Relaxed structures: P42/mnm TaO2(100) on Pm-3m MgPd(111)

7 cells of TaO2(100) on 6 of MgPd(111), with [012] along [1-21]; the film is strained by +1.9% and +1.8% in the plane and −2.7% along its normal. The learned potential PET-MAD placed the film on the substrate, for up to three pairs of terminations. DFT then relaxed up to 6 Å on each side of the interface, with the rest of the substrate held and the rest of the film rigid, and the same atoms of each slab alone.

The interface (42 Mg, 70 O, 42 Pd and 35 Ta atoms), relaxed in r2SCAN+rVV10:
189
Lattice="0 7.6968 0 -13.3312 0 0 0 0 38.4" pbc="T T F"
Mg -13.327 2.569 6.901
Mg -8.883 2.569 6.901
Mg -4.44 2.569 6.901
Mg -11.105 6.417 6.901
Mg -6.662 6.417 6.901
Mg -2.218 6.417 6.901
Pd -11.107 1.285 7.935
Pd -6.663 1.285 7.935
Pd -2.219 1.285 7.935
Pd -13.329 5.133 7.935
Pd -8.885 5.133 7.935
Pd -4.441 5.133 7.935
Mg -13.328 0.002 8.675
Mg -8.884 0.002 8.675
Mg -4.44 0.002 8.675
Mg -11.106 3.85 8.675
Mg -6.662 3.85 8.675
Mg -2.218 3.85 8.675
Pd -13.329 2.566 9.626
Pd -8.885 2.566 9.626
Pd -4.441 2.566 9.626
Pd -11.107 6.415 9.626
Pd -6.663 6.415 9.626
Pd -2.219 6.415 9.626
Mg -11.108 1.282 10.555
Mg -6.664 1.282 10.555
Mg -2.22 1.282 10.555
Mg -13.329 5.131 10.555
Mg -8.886 5.131 10.555
Mg -4.442 5.131 10.555
Pd -8.886 0 11.428
Pd -4.443 0 11.428
Pd 0.001 0 11.428
Pd -11.108 3.848 11.428
Pd -6.665 3.848 11.428
Pd -2.221 3.848 11.428
Mg -8.887 2.566 12.324
Mg -4.444 2.566 12.324
Mg 0 2.566 12.324
Mg -11.109 6.414 12.324
Mg -6.666 6.414 12.324
Mg -2.222 6.414 12.324
Pd -11.109 1.283 13.231
Pd -6.666 1.283 13.231
Pd -2.222 1.283 13.231
Pd -8.887 5.131 13.231
Pd -4.444 5.131 13.231
Pd 0 5.131 13.231
Mg -4.433 0.01 14.051
Mg -11.11 3.831 14.076
Mg -6.66 3.85 14.132
Mg -8.875 7.688 14.149
Mg -13.324 0.004 14.21
Mg -2.211 3.849 14.174
Pd -8.887 2.53 15.048
Pd -11.082 6.381 15.041
Pd -13.287 2.566 15.093
Pd -4.462 2.59 15.093
Pd -6.631 6.441 15.079
Pd -2.215 6.42 15.1
Mg -6.703 1.289 15.936
Mg -2.211 1.319 15.937
Mg -8.806 5.126 15.861
Mg -4.416 5.123 15.924
Mg -11.126 1.199 16.03
Mg -13.284 5.162 15.958
Pd -4.494 0.075 16.571
Pd -10.958 3.798 16.62
Pd -6.606 3.796 16.803
Pd -8.936 7.643 16.829
Pd -0.043 0 16.942
Pd -2.098 3.89 16.863
Mg -8.83 2.614 17.886
Mg -13.01 2.77 17.891
Mg -11.171 6.147 17.884
Mg -2.599 6.423 17.937
Mg -4.297 2.963 18.125
Pd -5.604 5.835 18.266
Pd -8.324 5.276 18.388
Pd -2.041 1.593 18.523
Pd -0.302 5.32 18.607
Mg -7.118 0.185 18.734
Pd -10.717 0.969 18.778
Pd -4.474 0.421 19.125
O -7.327 2.102 19.559
O -10.754 5.255 19.747
O -12.396 2.908 19.843
O -4.895 3.7 20.007
Ta -6.817 3.954 20
O -2.669 6.02 19.997
O -0.799 0.422 20.102
O -8.212 7.406 20.256
Ta -4.472 5.574 20.62
Ta -9.941 6.744 20.619
Ta -2.616 0.167 20.793
Ta -0.431 2.148 20.866
Ta -12.378 4.835 20.947
Ta -8.471 1.571 21.219
O -8.116 3.506 21.467
O -6.302 5.367 21.483
O -11.818 6.601 21.579
O -0.717 3.94 21.668
O -2.326 1.879 21.776
O -4.291 7.207 21.848
O -10.08 0.666 21.857
O -11.182 3.732 22.093
O -3.364 4.573 22.148
O -9.139 5.832 22.192
O -1.562 6.979 22.247
O -7.207 0.573 22.286
O -12.788 1.343 22.274
O -5.007 2.201 22.308
Ta -10.947 1.905 23.142
Ta -3.471 2.909 23.123
Ta -9.301 3.915 23.074
Ta -1.45 5.154 23.108
Ta -7.281 6.208 23.092
Ta -13.038 7.095 23.121
Ta -5.422 0.501 23.248
O -7.432 4.357 24.105
O -3.599 1.058 24.186
O -1.726 3.254 24.194
O -5.619 6.339 24.213
O -11.244 7.655 24.213
O -9.242 2.215 24.296
O -13.13 5.407 24.288
O -8.368 7.104 24.528
O -0.738 0.481 24.562
O -12.163 2.699 24.57
O -4.534 3.759 24.565
O -10.288 4.898 24.552
O -2.649 5.98 24.552
O -6.383 1.539 24.657
Ta -2.511 0.098 25.56
Ta -8.224 1.198 25.56
Ta -0.606 2.297 25.56
Ta -6.32 3.397 25.56
Ta -12.033 4.496 25.56
Ta -4.415 5.596 25.56
Ta -10.129 6.695 25.56
O -9.968 0.783 26.634
O -2.35 1.883 26.634
O -8.063 2.983 26.634
O -0.445 4.082 26.634
O -6.159 5.182 26.634
O -11.872 6.281 26.634
O -4.254 7.381 26.634
O -7.148 0.267 26.974
O -12.861 1.366 26.974
O -5.244 2.466 26.974
O -10.957 3.565 26.974
O -3.339 4.665 26.974
O -9.053 5.764 26.974
O -1.435 6.864 26.974
Ta -5.35 0.633 27.964
Ta -11.064 1.732 27.964
Ta -3.446 2.832 27.964
Ta -9.159 3.931 27.964
Ta -1.541 5.031 27.964
Ta -7.255 6.13 27.964
Ta -12.968 7.23 27.964
O -3.582 1.023 29.059
O -9.295 2.122 29.059
O -1.677 3.222 29.059
O -7.391 4.321 29.059
O -13.104 5.421 29.059
O -5.486 6.52 29.059
O -11.2 7.62 29.059
O -0.624 0.391 29.538
O -6.337 1.491 29.538
O -12.051 2.59 29.538
O -4.433 3.69 29.538
O -10.146 4.79 29.538
O -2.529 5.889 29.538
O -8.242 6.989 29.538
Ta -2.496 0.089 30.311
Ta -8.209 1.188 30.311
Ta -0.591 2.288 30.311
Ta -6.305 3.387 30.311
Ta -12.018 4.487 30.311
Ta -4.4 5.586 30.311
Ta -10.114 6.686 30.311
O -9.442 0.33 31.542
O -1.824 1.43 31.542
O -7.537 2.529 31.542
O -13.251 3.629 31.542
O -5.633 4.729 31.542
O -11.346 5.828 31.542
O -3.728 6.928 31.542

The strained slab of P42/mnm TaO2(100) alone (70 O and 35 Ta atoms), relaxed in r2SCAN+rVV10:
105
Lattice="0 7.6968 0 -13.3312 0 0 0 0 25.6" pbc="T T F"
O -5.302 4.476 6.7
O -12.68 3.266 6.758
O -10.82 5.347 6.793
O -0.973 0.764 7.089
O -6.818 1.919 7.076
O -2.922 6.323 7.07
O -8.665 7.371 7.095
Ta -0.471 2.439 8.017
Ta -10.216 6.606 8.046
Ta -6.262 3.553 8.114
Ta -4.475 5.552 8.079
Ta -2.313 0.004 8.167
Ta -8.074 1.098 8.181
Ta -11.94 4.446 8.239
O -10.027 0.868 8.846
O -2.398 1.977 8.79
O -8.137 3.03 8.902
O -0.544 4.238 8.943
O -6.277 5.44 8.923
O -12.034 6.382 8.926
O -4.251 7.495 8.886
O -12.821 1.429 9.319
O -5.229 2.484 9.325
O -3.301 4.674 9.329
O -9.086 5.765 9.334
O -10.818 3.492 9.38
O -7.026 0.259 9.493
O -1.363 6.811 9.518
Ta -3.432 2.836 10.396
Ta -5.193 0.74 10.477
Ta -11.09 1.641 10.458
Ta -9.034 4.026 10.467
Ta -1.601 4.919 10.525
Ta -7.349 6.052 10.505
Ta -12.857 7.378 10.495
O -3.469 1.01 11.444
O -9.246 2.124 11.419
O -1.614 3.155 11.441
O -13.129 5.434 11.431
O -5.452 6.587 11.416
O -7.31 4.289 11.516
O -11.088 7.588 11.486
O -0.711 0.464 11.842
O -6.38 1.576 11.832
O -12.091 2.716 11.8
O -4.496 3.796 11.812
O -10.233 4.837 11.83
O -2.591 5.994 11.824
O -8.293 7.145 11.821
Ta -2.441 0.083 12.876
Ta -8.154 1.183 12.876
Ta -0.536 2.282 12.876
Ta -6.25 3.382 12.876
Ta -11.963 4.481 12.876
Ta -4.345 5.581 12.876
Ta -10.058 6.68 12.876
O -9.898 0.769 13.95
O -2.28 1.868 13.95
O -7.993 2.968 13.95
O -0.375 4.067 13.95
O -6.089 5.167 13.95
O -11.802 6.266 13.95
O -4.184 7.366 13.95
O -7.078 0.252 14.29
O -12.791 1.351 14.29
O -5.173 2.451 14.29
O -10.887 3.55 14.29
O -3.269 4.65 14.29
O -8.982 5.749 14.29
O -1.365 6.849 14.29
Ta -5.28 0.618 15.28
Ta -10.993 1.717 15.28
Ta -3.376 2.817 15.28
Ta -9.089 3.916 15.28
Ta -1.471 5.016 15.28
Ta -7.184 6.115 15.28
Ta -12.898 7.215 15.28
O -3.511 1.008 16.375
O -9.225 2.107 16.375
O -1.607 3.207 16.375
O -7.32 4.306 16.375
O -13.034 5.406 16.375
O -5.416 6.506 16.375
O -11.129 7.605 16.375
O -0.554 0.376 16.854
O -6.267 1.476 16.854
O -11.981 2.575 16.854
O -4.363 3.675 16.854
O -10.076 4.775 16.854
O -2.458 5.874 16.854
O -8.172 6.974 16.854
Ta -2.426 0.074 17.627
Ta -8.139 1.173 17.627
Ta -0.521 2.273 17.627
Ta -6.235 3.372 17.627
Ta -11.948 4.472 17.627
Ta -4.33 5.572 17.627
Ta -10.044 6.671 17.627
O -9.372 0.315 18.858
O -1.754 1.415 18.858
O -7.467 2.514 18.858
O -13.181 3.614 18.858
O -5.563 4.714 18.858
O -11.276 5.813 18.858
O -3.658 6.913 18.858

The interface (42 Mg, 70 O, 42 Pd and 35 Ta atoms), relaxed in r2SCAN+rVV10:
189
Lattice="0 7.6968 0 -13.3312 0 0 0 0 38.4" pbc="T T F"
Pd -11.107 1.286 6.619
Pd -6.663 1.286 6.619
Pd -2.219 1.286 6.619
Pd -13.329 5.135 6.619
Pd -8.885 5.135 6.619
Pd -4.441 5.135 6.619
Mg -13.328 0.002 7.242
Mg -8.884 0.002 7.242
Mg -4.441 0.002 7.242
Mg -11.106 3.851 7.242
Mg -6.662 3.851 7.242
Mg -2.219 3.851 7.242
Pd -13.328 2.568 8.136
Pd -8.884 2.568 8.136
Pd -4.441 2.568 8.136
Pd -11.106 6.416 8.136
Pd -6.662 6.416 8.136
Pd -2.219 6.416 8.136
Mg -11.108 1.283 9.123
Mg -6.665 1.283 9.123
Mg -2.221 1.283 9.123
Mg -8.886 5.131 9.123
Mg -4.443 5.131 9.123
Mg 0.001 5.131 9.123
Pd -8.887 0 10.011
Pd -4.443 0 10.011
Pd 0.001 0 10.011
Pd -11.108 3.849 10.011
Pd -6.665 3.849 10.011
Pd -2.221 3.849 10.011
Mg -8.887 2.565 10.874
Mg -4.443 2.565 10.874
Mg 0 2.565 10.874
Mg -11.109 6.413 10.874
Mg -6.665 6.413 10.874
Mg -2.222 6.413 10.874
Pd -11.109 1.283 11.789
Pd -6.666 1.283 11.789
Pd -2.222 1.283 11.789
Pd -8.887 5.131 11.789
Pd -4.444 5.131 11.789
Pd 0 5.131 11.789
Mg -8.887 0 12.696
Mg -4.444 0 12.696
Mg 0 0 12.696
Mg -11.109 3.848 12.696
Mg -6.666 3.848 12.696
Mg -2.222 3.848 12.696
Pd -8.902 2.565 13.625
Pd -4.426 2.557 13.603
Pd -11.119 6.415 13.634
Pd -6.66 6.405 13.586
Pd -2.211 6.412 13.627
Pd -0.002 2.56 13.65
Mg -6.666 1.28 14.42
Mg -11.132 1.27 14.531
Mg -2.197 1.27 14.538
Mg -8.898 5.137 14.468
Mg -4.412 5.127 14.47
Mg -0.008 5.123 14.485
Pd -11.138 3.835 15.446
Pd -6.655 3.859 15.396
Pd -4.429 7.696 15.438
Pd -8.881 0.016 15.48
Pd -2.204 3.817 15.508
Pd -0.007 7.643 15.562
Mg -4.409 2.576 16.306
Mg -6.641 6.432 16.27
Mg -8.909 2.575 16.356
Mg -11.086 6.419 16.38
Mg -2.228 6.399 16.391
Mg -0.012 2.477 16.457
Pd -6.617 1.35 16.947
Pd -8.846 5.152 17.041
Pd -4.427 5.18 17.029
Pd -0.047 5.043 17.06
Pd -2.291 1.234 17.172
Pd -11.133 1.252 17.165
Mg -6.663 3.833 18.057
Mg -11.075 3.946 18.11
Mg -8.53 0.03 18.25
Mg -4.597 0.128 18.258
Mg -2.359 3.791 18.277
Mg -13.184 7.407 18.448
O -5.714 4.577 19.617
O -1.278 0.519 19.673
O -9.207 1.313 19.678
O -7.347 7.122 19.829
O -3.097 3.206 20.027
O -11.145 3.889 20.033
O -12.987 6.112 20.072
Ta -2.762 1.261 20.773
Ta -10.382 2.244 20.988
Ta -4.711 3.672 21.11
Ta -6.618 5.675 21.059
Ta -8.472 0.326 21.272
Ta -12.58 4.518 21.318
Ta -0.944 7.066 21.299
O -12.194 2.567 21.841
O -1.134 5.118 21.782
O -2.946 7.226 21.764
O -10.422 0.424 21.874
O -4.636 1.805 21.894
O -6.635 3.823 21.907
O -8.462 6.077 21.931
O -1.882 2.273 22.291
O -9.429 3.328 22.28
O -5.631 6.77 22.261
O -7.37 1.314 22.427
O -3.683 4.57 22.437
O -11.443 5.488 22.449
O -13.091 0.126 22.529
Ta -5.565 0.798 23.399
Ta -0.099 2.092 23.365
Ta -1.798 4.027 23.356
Ta -9.539 5.152 23.382
Ta -3.859 6.425 23.411
Ta -7.706 3.18 23.459
Ta -11.288 7.323 23.511
O -3.839 0.471 24.448
O -11.512 1.458 24.379
O -5.896 2.68 24.408
O -2.034 5.973 24.379
O -0.114 3.785 24.546
O -7.765 4.889 24.479
O -9.6 6.99 24.481
O -8.714 2.039 24.732
O -1.054 1.021 24.808
O -2.98 3.205 24.797
O -10.603 4.286 24.84
O -4.911 5.401 24.75
O -12.516 6.486 24.797
O -6.764 7.624 24.781
Ta -8.543 0.303 25.831
Ta -2.829 1.403 25.831
Ta -10.447 2.502 25.831
Ta -4.734 3.602 25.831
Ta -12.351 4.701 25.831
Ta -6.638 5.801 25.831
Ta -0.925 6.9 25.831
O -10.286 0.717 26.904
O -4.573 1.817 26.904
O -12.19 2.916 26.904
O -6.477 4.016 26.904
O -0.764 5.115 26.904
O -8.382 6.215 26.904
O -2.668 7.314 26.904
O -13.18 0.134 27.245
O -7.466 1.234 27.245
O -1.753 2.333 27.245
O -9.371 3.433 27.245
O -3.658 4.532 27.245
O -11.275 5.632 27.245
O -5.562 6.732 27.245
Ta -5.668 0.868 28.234
Ta -13.286 1.967 28.234
Ta -7.573 3.067 28.234
Ta -1.86 4.167 28.234
Ta -9.477 5.266 28.234
Ta -3.764 6.365 28.234
Ta -11.382 7.465 28.234
O -3.9 0.478 29.33
O -11.518 1.577 29.33
O -5.804 2.677 29.33
O -0.091 3.776 29.33
O -7.709 4.876 29.33
O -1.996 5.975 29.33
O -9.613 7.075 29.33
O -6.656 0.01 29.808
O -0.942 1.109 29.808
O -8.56 2.209 29.808
O -2.847 3.308 29.808
O -10.465 4.408 29.808
O -4.751 5.507 29.808
O -12.369 6.607 29.808
Ta -8.528 0.312 30.582
Ta -2.814 1.412 30.582
Ta -10.432 2.511 30.582
Ta -4.719 3.611 30.582
Ta -12.336 4.71 30.582
Ta -6.623 5.81 30.582
Ta -0.91 6.91 30.582
O -2.142 0.071 31.812
O -9.76 1.17 31.812
O -4.047 2.27 31.812
O -11.665 3.369 31.812
O -5.951 4.469 31.812
O -0.238 5.568 31.812
O -7.856 6.668 31.812
